Relaxed surfaces of S2Cl3Cu5 (Cm)

Miller indices refer to the conventional cell with roughly a = 12.7 Å, b = 3.7 Å, c = 9.2 Å, beta = 119.4°. A slab's termination, or an adsorbate's site, needn't be the most stable one. Unless it was free, the lattice is the bulk crystal's, which may come from another functional.

A (20-1) slab (9 Cl, 15 Cu and 6 S atoms), relaxed in r2SCAN with the first 14 atoms held:
30
Lattice="3.7129 0 0 1.8564 8.1653 0 0 0 31.7261" pbc="T T F"
Cu 1.856 2.225 11.697
Cl 3.713 3.592 12.249
Cu 1.856 7.368 13.273
Cl 1.856 0.608 13.447
Cu 3.713 4.576 14.608
S 1.856 5.735 14.706
Cu 1.856 1.63 15.742
S 3.713 2.791 15.89
Cu 1.856 6.558 16.714
Cl 3.713 7.97 17.22
Cu 3.713 3.612 17.901
Cl 1.856 4.979 18.453
Cu 1.856 0.59 19.477
Cl 3.713 1.995 19.651
Cl 1.856 7.391 7.248
Cu 3.713 6.328 7.851
S 3.713 4.226 8.304
Cu 1.856 3.268 8.841
Cu 3.713 0.13 9.492
S 1.856 1.307 9.736
Cu 3.713 5.084 10.331
Cl 1.856 6.498 11.041
Cu 1.856 5.954 20.783
S 3.713 7.115 20.901
S 1.856 4.194 22.145
Cu 3.713 3.039 22.277
Cu 3.713 7.937 22.928
Cl 3.713 1.123 23.419
Cu 1.856 5.604 23.774
Cl 3.713 6.437 24.78

A (100) slab (9 Cl, 15 Cu and 6 S atoms), relaxed in r2SCAN with the first 13 atoms held:
30
Lattice="3.7129 0 0 0 9.1883 0 0 0 29.568" pbc="T T F"
Cl 0 5.956 11.473
Cl 1.856 8.995 12.583
Cu 1.856 2.151 12.725
S 0 2.907 13.618
Cu 0 5.089 13.877
S 1.856 5.878 14.732
Cu 1.856 8.051 14.778
Cu 0 2.156 15.655
Cl 0 8.969 15.854
Cu 1.856 5.13 16.769
Cl 1.856 2.791 16.985
Cl 0 5.83 18.095
Cu 0 8.175 18.238
Cl 0 2.979 7.022
Cu 0 5.026 7.749
S 1.856 6.162 8.018
Cu 1.856 8.178 8.777
Cu 0 2.155 9.098
S 0 9.146 9.232
Cu 1.856 5.284 10.029
Cl 1.856 2.936 10.387
Cu 0 8.269 11.225
S 1.856 8.947 19.148
Cu 1.856 1.94 19.463
S 0 2.899 20.187
Cu 0 5.02 20.625
Cu 1.856 8.454 21.281
Cl 1.856 5.984 21.394
Cu 0 1.239 21.5
Cl 0 8.713 22.788

A (40-1) slab (12 Cl, 20 Cu and 8 S atoms), relaxed in r2SCAN with the first 10 atoms held:
40
Lattice="3.7129 0 0 1.8564 16.1799 0 0 0 27.3991" pbc="T T F"
Cu 3.713 6.467 13.034
Cu 1.856 9.643 13.067
Cu 1.856 3.073 13.331
Cu 3.713 13.006 13.411
Cu 1.856 16.161 13.493
S 1.856 1.014 14.028
Cl 3.713 4.303 14.03
S 1.856 14.022 13.993
Cl 1.856 7.518 14.068
Cl 3.713 10.754 14.076
S 3.713 2.048 7.542
S 3.713 14.999 7.638
Cu 1.856 0.976 7.729
Cl 1.856 5.372 7.8
Cl 1.856 11.68 7.808
Cu 1.856 13.85 7.772
Cu 3.713 4.163 7.939
Cu 3.713 2.076 9.749
Cu 3.713 15.027 9.836
Cu 1.856 11.721 10.045
Cu 1.856 5.429 10.223
Cu 3.713 8.602 10.734
Cl 1.856 3.153 10.922
S 3.713 6.449 10.862
S 1.856 9.683 10.887
Cl 1.856 16.143 10.897
Cl 3.713 12.903 10.963
Cu 1.856 1 16.209
Cu 1.856 14.099 16.18
Cu 3.713 10.801 16.622
Cu 1.856 7.5 16.735
Cu 3.713 4.214 16.936
S 3.713 8.666 17.02
Cl 3.713 2.005 17.216
S 1.856 5.337 17.238
Cl 1.856 11.946 17.154
Cl 3.713 15.058 17.178
Cu 3.713 7.728 18.912
Cu 1.856 6.01 19.289
Cl 3.713 6.473 20.682
